Relaxed structures: RhCo3Sb12

In RhCo3Sb12, one Sb atom in 24 (next to 1 Co, 1 Rh and 2 Sb) was replaced by As, Pb or Bi. All runs used one cell of 32 atoms, in which the atoms and the lattice relaxed.

RhCo3Sb12 (R-3), relaxed in r2SCAN (our DFT code):
{"group": "R-3", "cell": {"a": 12.93, "c": 7.87}, "sites": [["Co", "9d", 0, 0.5, 0.5], ["Rh", "3b", 0, 0, 0.5], ["Sb", "18f", 0.0059, 0.8313, 0.3256], ["Sb", "18f", 0.058, 0.275, 0.1166]]}

RhCo3Sb12 (R-3), relaxed in PBEsol (our DFT code):
{"group": "R-3", "cell": {"a": 12.837, "c": 7.805}, "sites": [["Co", "9d", 0, 0.5, 0.5], ["Rh", "3b", 0, 0, 0.5], ["Sb", "18f", 0.005, 0.8308, 0.3259], ["Sb", "18f", 0.0571, 0.2746, 0.1151]]}

RhCo3Sb12 (R-3), relaxed in GAM (VASP):
{"group": "R-3", "cell": {"a": 13.098, "c": 7.953}, "sites": [["Co", "9d", 0, 0.5, 0.5], ["Rh", "3b", 0, 0, 0.5], ["Sb", "18f", 0.0059, 0.8295, 0.3269], ["Sb", "18f", 0.0554, 0.4468, 0.7833]]}

RhCo3Sb12 (R-3), relaxed in HSE06 (our DFT code):
{"group": "R-3", "cell": {"a": 12.852, "c": 7.824}, "sites": [["Co", "9d", 0, 0.5, 0.5], ["Rh", "3b", 0, 0, 0.5], ["Sb", "18f", 0.0071, 0.8315, 0.3262], ["Sb", "18f", 0.0577, 0.4497, 0.7846]]}

RhCo3Sb12 (R-3), relaxed in LC-ωPBE (our DFT code):
{"group": "R-3", "cell": {"a": 12.64, "c": 7.689}, "sites": [["Co", "9d", 0, 0.5, 0.5], ["Rh", "3b", 0, 0, 0.5], ["Sb", "18f", 0.0081, 0.8312, 0.3259], ["Sb", "18f", 0.0573, 0.45, 0.7862]]}

As substituting for Sb (next to 1 Co, 1 Rh and 2 Sb) in RhCo3Sb12 (R-3), 1 in 24, relaxed in r2SCAN (our DFT code):
32
Lattice="-6.4234 3.7066 -5.2131 -0.0051 7.4376 5.2367 6.4573 3.7203 -5.2451" pbc="T T T"
Rh 0.085 7.432 -6.495
Sb -1.029 5.49 -5.154
As 2.237 7.491 -5.178
Sb -1.134 9.304 -5.156
Sb 5.422 6.803 -4.325
Sb -2.11 12.456 -4.304
Co 3.204 5.641 -3.965
Co -3.209 5.562 -3.901
Co 0.032 11.136 -3.918
Sb 2.158 9.76 -3.584
Sb 1.035 4.381 -3.524
Sb -3.147 8.07 -3.513
Sb 4.262 3.685 -2.68
Sb 1.195 12.979 -2.668
Sb -1.155 1.874 -2.551
Sb -5.377 5.662 -2.649
Sb 5.408 9.215 -2.562
Sb -4.2 11.221 -2.541
Sb 3.17 6.797 -1.713
Sb -1.008 10.505 -1.691
Sb -2.197 4.965 -1.648
Co -0.005 3.716 -1.301
Co -3.204 9.287 -1.296
Co 3.229 9.294 -1.322
Sb 2.153 2.431 -0.917
Sb -5.4 8.081 -0.892
Sb 3.28 11.807 -0.925
Sb 1.166 5.556 -0.066
Sb -2.213 7.345 -0.05
Sb 1.064 9.392 -0.053
Sb -3.264 10.497 0.926
Rh 0.008 7.437 1.31

As substituting for Sb (next to 1 Co, 1 Rh and 2 Sb) in RhCo3Sb12 (R-3), 1 in 24, relaxed in PBEsol (our DFT code):
32
Lattice="-6.3791 3.6812 -5.1692 -0.0062 7.3887 5.1955 6.4134 3.6938 -5.2024" pbc="T T T"
Rh 0.09 7.379 -6.436
Sb -1.033 5.454 -5.115
As 2.222 7.417 -5.138
Sb -1.119 9.247 -5.116
Sb 5.374 6.756 -4.298
Sb -2.087 12.369 -4.276
Co -3.188 5.524 -3.868
Co 3.178 5.603 -3.934
Co 0.032 11.061 -3.883
Sb 1.036 4.352 -3.484
Sb -3.128 8.007 -3.473
Sb 2.136 9.696 -3.545
Sb 4.233 3.674 -2.655
Sb -5.331 5.622 -2.62
Sb 1.179 12.884 -2.64
Sb -1.138 1.868 -2.535
Sb 5.36 9.156 -2.543
Sb -4.165 11.138 -2.524
Sb 3.149 6.759 -1.708
Sb -1.008 10.433 -1.684
Sb -2.184 4.92 -1.639
Co -0.006 3.691 -1.29
Co -3.182 9.225 -1.284
Co 3.207 9.233 -1.31
Sb 2.135 2.422 -0.902
Sb -5.356 8.031 -0.873
Sb 3.254 11.72 -0.906
Sb 1.15 5.511 -0.06
Sb -2.202 7.304 -0.045
Sb 1.068 9.328 -0.046
Sb -3.24 10.435 0.91
Rh 0.008 7.388 1.3

As substituting for Sb (next to 1 Co, 1 Rh and 2 Sb) in RhCo3Sb12 (R-3), 1 in 24, relaxed in GAM (VASP):
32
Lattice="-6.5045 3.7538 -5.266 -0.0072 7.5391 5.2971 6.5383 3.765 -5.2995" pbc="T T T"
Rh 0.092 7.529 -6.564
Sb -1.054 5.543 -5.22
As 2.289 7.598 -5.236
Sb -1.156 9.441 -5.218
Sb 5.475 6.918 -4.366
Sb -2.155 12.591 -4.342
Co 3.239 5.725 -4.012
Co 0.03 11.28 -3.954
Co -3.248 5.632 -3.938
Sb 1.066 4.406 -3.556
Sb 2.201 9.912 -3.619
Sb -3.222 8.172 -3.545
Sb 4.29 3.742 -2.7
Sb -5.433 5.757 -2.668
Sb 1.21 13.128 -2.685
Sb -1.181 1.913 -2.585
Sb 5.459 9.313 -2.596
Sb -4.229 11.372 -2.571
Sb -2.255 4.992 -1.654
Sb 3.246 6.881 -1.725
Sb -1.04 10.679 -1.701
Co -0.009 3.763 -1.312
Co -3.245 9.41 -1.305
Co 3.266 9.414 -1.33
Sb 2.203 2.499 -0.928
Sb -5.45 8.154 -0.897
Sb 3.284 11.952 -0.922
Sb 1.188 5.606 -0.052
Sb -2.268 7.438 -0.037
Sb 1.089 9.536 -0.031
Sb -3.271 10.635 0.942
Rh 0.006 7.534 1.33

As substituting for Sb (next to 1 Co, 1 Rh and 2 Sb) in RhCo3Sb12 (R-3), 1 in 24, relaxed in HSE06 (our DFT code):
32
Lattice="-6.3864 3.6865 -5.1843 -0.0047 7.3923 5.2038 6.4175 3.699 -5.2137" pbc="T T T"
Rh 0.082 7.39 -6.46
As 2.229 7.469 -5.159
Sb -1.016 5.448 -5.13
Sb -1.143 9.249 -5.132
Sb 5.393 6.768 -4.291
Sb -2.107 12.384 -4.271
Co -3.192 5.531 -3.879
Co 3.186 5.605 -3.941
Co 0.029 11.07 -3.898
Sb 2.151 9.703 -3.575
Sb 1.022 4.348 -3.514
Sb -3.133 8.03 -3.504
Sb 4.233 3.651 -2.659
Sb 1.2 12.904 -2.651
Sb -5.355 5.639 -2.633
Sb 5.382 9.15 -2.552
Sb -1.16 1.862 -2.541
Sb -4.172 11.167 -2.534
Sb 3.155 6.749 -1.692
Sb -0.999 10.448 -1.673
Sb -2.195 4.936 -1.628
Co -0.006 3.694 -1.294
Co -3.187 9.233 -1.29
Co 3.209 9.238 -1.315
Sb 2.149 2.417 -0.922
Sb -5.374 8.027 -0.9
Sb 3.256 11.743 -0.933
Sb 1.171 5.525 -0.062
Sb 1.048 9.344 -0.051
Sb -2.205 7.292 -0.047
Sb -3.243 10.429 0.927
Rh 0.007 7.392 1.301

As substituting for Sb (next to 1 Co, 1 Rh and 2 Sb) in RhCo3Sb12 (R-3), 1 in 24, relaxed in LC-ωPBE (our DFT code):
32
Lattice="-6.2827 3.6268 -5.096 -0.0043 7.2695 5.1126 6.3101 3.6376 -5.122" pbc="T T T"
Rh 0.074 7.27 -6.351
As 2.207 7.366 -5.067
Sb -0.996 5.344 -5.04
Sb -1.143 9.101 -5.045
Sb 5.311 6.657 -4.202
Sb -2.082 12.183 -4.187
Co 3.137 5.506 -3.868
Co -3.141 5.44 -3.813
Co 0.025 10.887 -3.832
Sb 0.997 4.274 -3.466
Sb -3.082 7.907 -3.458
Sb 2.119 9.54 -3.523
Sb 4.152 3.576 -2.614
Sb -5.274 5.561 -2.592
Sb 1.192 12.688 -2.608
Sb -1.157 1.835 -2.497
Sb 5.297 8.984 -2.506
Sb -4.097 10.993 -2.49
Sb -2.163 4.864 -1.59
Sb 3.101 6.628 -1.649
Sb -0.976 10.278 -1.633
Co -0.008 3.633 -1.272
Co -3.136 9.081 -1.269
Co 3.155 9.083 -1.293
Sb 2.118 2.37 -0.917
Sb -5.295 7.892 -0.9
Sb 3.203 11.557 -0.929
Sb 1.166 5.43 -0.061
Sb 1.024 9.203 -0.052
Sb -2.18 7.161 -0.048
Sb -3.191 10.249 0.922
Rh 0.005 7.269 1.278

Pb substituting for Sb (next to 1 Co, 1 Rh and 2 Sb) in RhCo3Sb12 (R-3), 1 in 24, relaxed in r2SCAN (our DFT code):
32
Lattice="-6.4902 3.7607 -5.2656 -0.0183 7.4723 5.2532 6.4663 3.7259 -5.261" pbc="T T T"
Rh -0.075 7.494 -6.63
Sb 3.281 4.397 -6.169
Sb 0.987 11.868 -6.19
Sb -1.072 5.54 -5.226
Pb 2.214 7.521 -5.192
Sb -1.196 9.389 -5.225
Sb -3.29 3.103 -4.339
Co -3.244 5.629 -3.966
Co 3.271 5.542 -3.915
Co -0.038 11.24 -3.947
Sb 1.039 4.391 -3.556
Sb -3.219 8.146 -3.564
Sb 2.115 9.958 -3.519
Sb 4.203 3.618 -2.686
Sb -5.43 5.718 -2.692
Sb 1.134 13.083 -2.693
Sb -1.181 1.904 -2.58
Sb 5.392 9.235 -2.576
Sb -4.285 11.289 -2.58
Sb -2.132 5.066 -1.75
Sb 3.188 6.811 -1.721
Sb -1.066 10.577 -1.72
Co 0.007 3.741 -1.328
Co 3.212 9.348 -1.313
Co -3.272 9.355 -1.321
Sb 2.14 2.418 -0.917
Sb 1.162 5.576 -0.055
Sb -2.265 7.413 -0.066
Sb 1.028 9.433 -0.065
Sb -1.032 3.082 0.916
Sb 4.285 8.751 0.911
Rh -0.027 7.472 1.311

Pb substituting for Sb (next to 1 Co, 1 Rh and 2 Sb) in RhCo3Sb12 (R-3), 1 in 24, relaxed in PBEsol (our DFT code):
32
Lattice="-6.446 3.7352 -5.2239 -0.0167 7.4183 5.2075 6.4185 3.7001 -5.2151" pbc="T T T"
Rh -0.076 7.441 -6.574
Sb 3.254 4.357 -6.107
Sb 0.986 11.789 -6.129
Sb -1.077 5.505 -5.183
Pb 2.196 7.466 -5.153
Sb -1.181 9.329 -5.187
Sb -3.268 3.091 -4.315
Sb -2.183 12.418 -4.332
Co 3.245 5.505 -3.882
Co -3.224 5.589 -3.933
Co -0.039 11.16 -3.917
Sb 1.036 4.367 -3.513
Sb -3.198 8.08 -3.524
Sb 2.093 9.893 -3.48
Sb 4.172 3.601 -2.66
Sb -5.384 5.672 -2.672
Sb 1.116 12.982 -2.67
Sb -1.165 1.898 -2.562
Sb 5.343 9.174 -2.557
Sb -4.256 11.198 -2.563
Sb -2.111 5.024 -1.745
Sb 3.167 6.773 -1.717
Sb -1.068 10.497 -1.72
Co 0.005 3.714 -1.316
Co -3.249 9.289 -1.313
Co 3.189 9.28 -1.303
Sb 2.116 2.406 -0.897
Sb 1.145 5.53 -0.051
Sb -2.247 7.375 -0.065
Sb 1.031 9.362 -0.063
Sb -1.031 3.054 0.895
Rh -0.026 7.419 1.299

Pb substituting for Sb (next to 1 Co, 1 Rh and 2 Sb) in RhCo3Sb12 (R-3), 1 in 24, relaxed in GAM (VASP):
32
Lattice="-6.592 3.8204 -5.3368 -0.0142 7.5722 5.3056 6.5443 3.7764 -5.3092" pbc="T T T"
Rh -0.113 7.599 -6.714
Sb 0.997 12.006 -6.266
Sb 3.277 4.462 -6.234
Sb -1.114 5.599 -5.299
Sb -1.239 9.546 -5.302
Pb 2.249 7.635 -5.245
Sb -3.309 3.154 -4.393
Co -3.303 5.713 -4.02
Co -0.055 11.403 -3.998
Co 3.318 5.596 -3.941
Sb 1.067 4.423 -3.598
Sb -3.317 8.261 -3.611
Sb 2.147 10.168 -3.53
Sb 4.231 3.647 -2.704
Sb -5.51 5.816 -2.729
Sb 1.145 13.247 -2.716
Sb -1.21 1.957 -2.625
Sb 5.45 9.342 -2.608
Sb -4.341 11.439 -2.63
Sb -2.159 5.118 -1.8
Sb -1.111 10.75 -1.753
Sb 3.265 6.908 -1.74
Co 0.008 3.794 -1.348
Co -3.328 9.486 -1.346
Co 3.253 9.476 -1.326
Sb 2.176 2.472 -0.921
Sb -2.32 7.528 -0.063
Sb 1.046 9.581 -0.069
Sb 1.182 5.632 -0.045
Sb -1.06 3.148 0.921
Sb 4.323 8.83 0.918
Rh -0.031 7.575 1.319

Pb substituting for Sb (next to 1 Co, 1 Rh and 2 Sb) in RhCo3Sb12 (R-3), 1 in 24, relaxed in HSE06 (our DFT code):
32
Lattice="-6.4493 3.737 -5.2317 -0.0179 7.424 5.2183 6.4339 3.7074 -5.2337" pbc="T T T"
Rh -0.069 7.449 -6.587
Sb 0.988 11.796 -6.167
Sb 3.274 4.373 -6.142
Sb -1.051 5.494 -5.198
Pb 2.215 7.488 -5.17
Sb -1.199 9.329 -5.197
Sb -3.27 3.08 -4.303
Co 3.252 5.51 -3.894
Co -3.222 5.595 -3.942
Co -0.032 11.172 -3.929
Sb -3.193 8.102 -3.554
Sb 1.029 4.36 -3.547
Sb 2.122 9.905 -3.517
Sb 4.173 3.587 -2.664
Sb -5.401 5.69 -2.666
Sb 1.143 13.008 -2.683
Sb -1.185 1.888 -2.566
Sb 5.375 9.172 -2.574
Sb -4.254 11.228 -2.571
Sb -2.123 5.037 -1.732
Sb 3.169 6.766 -1.702
Sb -1.047 10.515 -1.703
Co 0.009 3.718 -1.322
Co -3.246 9.298 -1.317
Co 3.198 9.292 -1.311
Sb 2.135 2.399 -0.922
Sb 1.173 5.546 -0.058
Sb -2.251 7.356 -0.064
Sb 1.015 9.387 -0.067
Sb -1.023 3.067 0.917
Sb 4.252 8.7 0.913
Rh -0.024 7.425 1.298

Bi substituting for Sb (next to 1 Co, 1 Rh and 2 Sb) in RhCo3Sb12 (R-3), 1 in 24, relaxed in r2SCAN (our DFT code):
32
Lattice="-6.4884 3.7467 -5.267 0.0008 7.4763 5.2538 6.4691 3.7366 -5.2505" pbc="T T T"
Rh -0.056 7.481 -6.603
Sb 3.287 4.386 -6.164
Sb -1.067 5.52 -5.207
Bi 2.212 7.558 -5.19
Sb -1.189 9.375 -5.205
Sb -3.297 3.094 -4.341
Sb 5.445 6.814 -4.333
Sb -2.178 12.516 -4.348
Co -3.246 5.615 -3.954
Co 3.252 5.57 -3.918
Co -0.018 11.224 -3.947
Sb 1.027 4.388 -3.551
Sb -3.203 8.135 -3.557
Sb 2.151 9.965 -3.521
Sb 4.233 3.648 -2.687
Sb -5.436 5.702 -2.706
Sb 1.146 13.073 -2.698
Sb -1.177 1.896 -2.569
Sb 5.415 9.252 -2.564
Sb -4.272 11.284 -2.575
Sb -2.126 5.076 -1.74
Sb 3.186 6.821 -1.704
Sb -1.042 10.561 -1.716
Co 0 3.741 -1.319
Co 3.232 9.348 -1.309
Co -3.25 9.352 -1.321
Sb 2.149 2.427 -0.915
Sb -5.458 8.135 -0.932
Sb 1.167 5.584 -0.059
Sb -2.224 7.424 -0.068
Sb 1.043 9.433 -0.067
Rh -0.006 7.478 1.313

Bi substituting for Sb (next to 1 Co, 1 Rh and 2 Sb) in RhCo3Sb12 (R-3), 1 in 24, relaxed in PBEsol (our DFT code):
32
Lattice="-6.4424 3.7206 -5.2232 0.0002 7.4218 5.2092 6.4215 3.7087 -5.2059" pbc="T T T"
Rh -0.056 7.427 -6.547
Sb 3.26 4.345 -6.1
Sb -1.07 5.484 -5.167
Sb -1.173 9.314 -5.165
Bi 2.199 7.498 -5.149
Sb -3.274 3.082 -4.316
Sb 5.396 6.759 -4.308
Sb -2.156 12.419 -4.323
Co 3.227 5.531 -3.885
Co -3.224 5.575 -3.921
Co -0.02 11.142 -3.914
Sb 1.026 4.361 -3.51
Sb -3.182 8.067 -3.516
Sb 2.126 9.9 -3.478
Sb 4.199 3.63 -2.661
Sb -5.387 5.656 -2.68
Sb 1.127 12.971 -2.672
Sb -1.16 1.89 -2.551
Sb -4.242 11.191 -2.557
Sb 5.364 9.187 -2.545
Sb -2.1 5.035 -1.739
Sb 3.163 6.78 -1.701
Sb -1.045 10.48 -1.714
Co 0 3.713 -1.308
Co -3.228 9.284 -1.31
Co 3.208 9.279 -1.298
Sb 2.124 2.414 -0.895
Sb -5.412 8.08 -0.913
Sb 1.149 5.537 -0.055
Sb -2.21 7.382 -0.065
Sb 1.045 9.36 -0.064
Rh -0.007 7.423 1.302

Bi substituting for Sb (next to 1 Co, 1 Rh and 2 Sb) in RhCo3Sb12 (R-3), 1 in 24, relaxed in GAM (VASP):
32
Lattice="-6.5908 3.8089 -5.3356 0.0007 7.5774 5.3062 6.5488 3.7854 -5.3007" pbc="T T T"
Rh -0.091 7.586 -6.686
Sb 3.278 4.451 -6.232
Sb -1.106 5.578 -5.278
Bi 2.253 7.672 -5.251
Sb -1.236 9.534 -5.283
Sb -3.311 3.144 -4.393
Sb -2.247 12.658 -4.408
Co -3.304 5.701 -4.007
Co -0.037 11.385 -3.997
Co 3.294 5.628 -3.95
Sb 1.049 4.416 -3.596
Sb -3.305 8.256 -3.607
Sb 2.183 10.161 -3.546
Sb 4.259 3.685 -2.704
Sb -5.513 5.808 -2.736
Sb 1.157 13.235 -2.718
Sb -1.209 1.95 -2.616
Sb 5.47 9.354 -2.597
Sb -4.327 11.441 -2.626
Sb -2.163 5.129 -1.78
Sb 3.263 6.913 -1.722
Sb -1.087 10.74 -1.743
Co -0.001 3.793 -1.337
Co -3.308 9.486 -1.345
Co 3.268 9.476 -1.323
Sb -5.529 8.222 -0.957
Sb 2.189 2.487 -0.92
Sb -2.283 7.54 -0.066
Sb 1.058 9.583 -0.068
Sb 1.19 5.639 -0.046
Sb -1.053 3.151 0.927
Rh -0.012 7.582 1.322

Bi substituting for Sb (next to 1 Co, 1 Rh and 2 Sb) in RhCo3Sb12 (R-3), 1 in 24, relaxed in HSE06 (our DFT code):
32
Lattice="-6.4487 3.7236 -5.2351 0.0009 7.4313 5.2227 6.4304 3.714 -5.2193" pbc="T T T"
Rh -0.052 7.436 -6.562
Sb 3.263 4.367 -6.139
Sb -1.051 5.476 -5.18
Bi 2.202 7.523 -5.159
Sb -1.195 9.316 -5.178
Sb -3.273 3.067 -4.304
Sb -2.172 12.441 -4.311
Co 3.231 5.539 -3.895
Co -3.226 5.581 -3.93
Co -0.017 11.157 -3.923
Sb 1.015 4.355 -3.54
Sb -3.186 8.092 -3.546
Sb 2.147 9.905 -3.511
Sb 4.202 3.614 -2.665
Sb -5.41 5.678 -2.684
Sb 1.154 12.995 -2.676
Sb -1.183 1.882 -2.559
Sb 5.392 9.185 -2.554
Sb -4.24 11.229 -2.565
Sb -2.124 5.043 -1.717
Sb 3.17 6.773 -1.682
Sb -1.03 10.505 -1.695
Co 0.001 3.718 -1.311
Co -3.229 9.295 -1.314
Co 3.213 9.292 -1.301
Sb 2.144 2.412 -0.92
Sb -5.429 8.079 -0.936
Sb 1.174 5.552 -0.053
Sb -2.215 7.366 -0.063
Sb 1.029 9.388 -0.061
Sb -1.013 3.066 0.922
Rh -0.005 7.433 1.304

Bi substituting for Sb (next to 1 Co, 1 Rh and 2 Sb) in RhCo3Sb12 (R-3), 1 in 24, relaxed in LC-ωPBE (our DFT code):
32
Lattice="-6.3409 3.6613 -5.1424 0.0018 7.31 5.1313 6.3254 3.6544 -5.1282" pbc="T T T"
Rh -0.044 7.314 -6.443
Sb -1.028 5.372 -5.087
Bi 2.173 7.406 -5.067
Sb -1.186 9.168 -5.086
Sb -3.219 3.008 -4.216
Sb -2.139 12.244 -4.221
Co -3.171 5.489 -3.86
Co -0.013 10.974 -3.854
Co 3.177 5.454 -3.83
Sb 0.991 4.279 -3.49
Sb -3.13 7.967 -3.496
Sb 2.122 9.733 -3.467
Sb 4.126 3.55 -2.619
Sb -5.322 5.598 -2.637
Sb 1.153 12.777 -2.629
Sb -1.177 1.854 -2.513
Sb 5.308 9.023 -2.509
Sb -4.156 11.055 -2.518
Sb -2.101 4.96 -1.669
Sb -1.003 10.337 -1.652
Sb 3.119 6.655 -1.639
Co 0.001 3.657 -1.288
Co -3.173 9.143 -1.29
Co 3.162 9.141 -1.279
Sb 2.117 2.37 -0.918
Sb -5.344 7.942 -0.932
Sb 3.211 11.614 -0.914
Sb 1.169 5.458 -0.054
Sb -2.187 7.234 -0.063
Sb 1.011 9.249 -0.06
Sb -0.988 3.021 0.919
Rh -0.003 7.311 1.282
